Relaxed crystal structures

TaVI6 (P-31m), relaxed in r2SCAN+rVV10:
{"group": "P-31m", "cell": {"a": 7.147, "c": 6.453}, "sites": [["Ta", "1a", 0, 0, 0], ["V", "1b", 0, 0, 0.5], ["I", "6k", 0.3201, 0, 0.2468]]}

VI2 (Fd-3m), relaxed in r2SCAN+rVV10:
{"group": "Fd-3m", "origin": 2, "cell": {"a": 11.524}, "sites": [["V", "16d", 0.5, 0.5, 0.5], ["I", "32e", 0.2532, 0.2532, 0.2532]]}

VI2 (Pbcn), relaxed in r2SCAN+rVV10:
{"group": "Pbcn", "cell": {"a": 6.482, "b": 8.03, "c": 7.11}, "sites": [["V", "4c", 0, 0.1357, 0.25], ["I", "8d", 0.2546, 0.3861, 0.4217]]}

InVI3 (R-3), relaxed in r2SCAN+rVV10:
{"group": "R-3", "cell": {"a": 7.351, "c": 23.559}, "sites": [["In", "6c", 0, 0, 0.3469], ["V", "6c", 0, 0, 0.1668], ["I", "18f", 0.3346, 0.0277, 0.2346]]}

CrVI4 (Imma), relaxed in r2SCAN+rVV10:
{"group": "Imma", "cell": {"a": 8.128, "b": 8.024, "c": 11.904}, "sites": [["Cr", "4a", 0, 0, 0], ["V", "4c", 0.25, 0.25, 0.25], ["I", "8h", 0, 1.004, 0.256], ["I", "8i", 0.2382, 0.25, 0.0101]]}

MnVI4 (Imma), relaxed in r2SCAN+rVV10:
{"group": "Imma", "cell": {"a": 8.145, "b": 8.247, "c": 11.598}, "sites": [["Mn", "4a", 0, 0, 0], ["V", "4c", 0.25, 0.25, 0.25], ["I", "8h", 0, 1.0077, 0.2492], ["I", "8i", 0.2488, 0.25, 0.0044]]}

CrV2I6 (C2/m), relaxed in r2SCAN+rVV10:
{"group": "C2/m", "cell": {"a": 7.106, "b": 12.007, "c": 7.238, "beta": 110.09}, "sites": [["Cr", "2a", 0, 0, 0], ["V", "4g", 0, 0.3356, 0], ["I", "4i", 0.7418, 0, 0.2484], ["I", "8j", 0.2479, 0.1658, 0.2348]]}

VI2 (Pnma), relaxed in r2SCAN+rVV10:
{"group": "Pbnm", "cell": {"a": 6.581, "b": 13.915, "c": 4.125}, "sites": [["V", "4c", -0.0048, 0.8715, 0.25], ["I", "4c", 0.7556, 0.204, 0.25], ["I", "4c", 0.2372, 0.0418, 0.25]]}

VI2 (Pnma), relaxed in r2SCAN+rVV10:
{"group": "Pbnm", "cell": {"a": 7.043, "b": 13.063, "c": 4.116}, "sites": [["V", "4c", 0.9244, 0.8695, 0.25], ["I", "4c", 0.9238, 0.2538, 0.25], ["I", "4c", 0.236, 0.0068, 0.25]]}

VI2 (P-3m1), relaxed in PBE+D3:
{"group": "P-3m1", "cell": {"a": 3.961, "c": 6.651}, "sites": [["V", "1a", 0, 0, 0], ["I", "2d", "1/3", "2/3", 0.2437]]}

VI2 (Pnma), relaxed in PBE+D3:
{"group": "Pbnm", "cell": {"a": 6.506, "b": 13.738, "c": 3.979}, "sites": [["V", "4c", 0.9998, 0.8724, 0.25], ["I", "4c", 0.7453, 0.2038, 0.25], ["I", "4c", 0.2424, 0.0416, 0.25]]}

VI2 (P2/m), relaxed in r2SCAN+rVV10:
{"group": "P2/m", "cell": {"a": 6.991, "b": 4.125, "c": 13.308, "beta": 99.02}, "sites": [["V", "1a", 0, 0, 0], ["V", "2n", 0.5695, 0.5, 0.2422], ["V", "1g", 0.5, 0, 0.5], ["I", "2m", 0.376, 0, 0.1235], ["I", "2n", 0.882, 0.5, 0.1225], ["I", "2m", 0.7735, 0, 0.3636], ["I", "2n", 0.2981, 0.5, 0.3798]]}
